Relaxed crystal structures

Ba3VO5 (I4/mcm), relaxed in r2SCAN+U:
{"group": "I4/mcm", "cell": {"a": 7.269, "c": 11.891}, "sites": [["Ba", "4a", 0, 0, 0.25], ["Ba", "8h", 0.1796, 0.6796, 0], ["V", "4b", 0, 0.5, 0.25], ["O", "4c", 0, 0, 0], ["O", "16l", 0.1358, 0.6358, 0.344]]}

V9O22 (P-1), relaxed in r2SCAN+U:
{"group": "P-1", "cell": {"a": 7.17, "b": 10.149, "c": 21.724, "alpha": 77.93, "beta": 80.52, "gamma": 89.99}, "sites": [["V", "2i", 0.0007, 0.1915, 0.2477], ["V", "2i", 0.0587, 0.0356, 0.1315], ["V", "2i", 0.0784, 0.3839, 0.094], ["V", "2i", 0.0798, 0.7742, 0.5908], ["V", "2i", 0.1389, 0.6197, 0.4722], ["V", "2i", 0.1558, 0.9652, 0.4381], ["V", "2i", 0.1609, 0.3508, 0.9283], ["V", "2i", 0.2189, 0.2022, 0.8133], ["V", "2i", 0.2347, 0.5497, 0.7825], ["V", "2i", 0.2673, 0.4494, 0.2171], ["V", "2i", 0.281, 0.7976, 0.1872], ["V", "2i", 0.3384, 0.6463, 0.0708], ["V", "2i", 0.344, 0.0353, 0.562], ["V", "2i", 0.3613, 0.3798, 0.5276], ["V", "2i", 0.4213, 0.226, 0.4075], ["V", "2i", 0.4222, 0.6118, 0.9066], ["V", "2i", 0.4413, 0.9628, 0.8685], ["V", "2i", 0.4979, 0.8111, 0.7541], ["O", "2i", 0.0014, 0.9657, 0.7485], ["O", "2i", 0.0237, 0.417, 0.2021], ["O", "2i", 0.0391, 0.7908, 0.6722], ["O", "2i", 0.0433, 0.8355, 0.1641], ["O", "2i", 0.0501, 0.2093, 0.1444], ["O", "2i", 0.0777, 0.6171, 0.5949], ["O", "2i", 0.0946, 0.5885, 0.0745], ["O", "2i", 0.0967, 0.0571, 0.0576], ["O", "2i", 0.1019, 0.9993, 0.5463], ["O", "2i", 0.1154, 0.3585, 0.0214], ["O", "2i", 0.1228, 0.4204, 0.5041], ["O", "2i", 0.1309, 0.7911, 0.4885], ["O", "2i", 0.1592, 0.1931, 0.9333], ["O", "2i", 0.1639, 0.1697, 0.4212], ["O", "2i", 0.1717, 0.5803, 0.8914], ["O", "2i", 0.1754, 0.645, 0.3982], ["O", "2i", 0.1895, 0.9398, 0.3689], ["O", "2i", 0.2023, 0.0052, 0.8444], ["O", "2i", 0.2093, 0.3745, 0.8309], ["O", "2i", 0.2391, 0.4736, 0.2865], ["O", "2i", 0.243, 0.7528, 0.7656], ["O", "2i", 0.2431, 0.7675, 0.2613], ["O", "2i", 0.255, 0.2307, 0.7392], ["O", "2i", 0.2582, 0.2466, 0.2344], ["O", "2i", 0.2758, 0.5271, 0.7128], ["O", "2i", 0.2901, 0.6257, 0.1678], ["O", "2i", 0.2954, 0.9951, 0.1561], ["O", "2i", 0.3085, 0.0599, 0.6313], ["O", "2i", 0.312, 0.4122, 0.1106], ["O", "2i", 0.3239, 0.3552, 0.6016], ["O", "2i", 0.3353, 0.8303, 0.5788], ["O", "2i", 0.3422, 0.8035, 0.0646], ["O", "2i", 0.3693, 0.2086, 0.5118], ["O", "2i", 0.377, 0.5795, 0.4956], ["O", "2i", 0.3858, 0.6403, 0.9797], ["O", "2i", 0.3985, 0.0013, 0.453], ["O", "2i", 0.4056, 0.9407, 0.9425], ["O", "2i", 0.4204, 0.4127, 0.9246], ["O", "2i", 0.4223, 0.3826, 0.4052], ["O", "2i", 0.447, 0.7948, 0.8535], ["O", "2i", 0.4586, 0.1642, 0.8353], ["O", "2i", 0.4614, 0.2121, 0.3268], ["O", "2i", 0.4737, 0.5819, 0.8027], ["O", "2i", 0.4985, 0.0311, 0.2533]]}
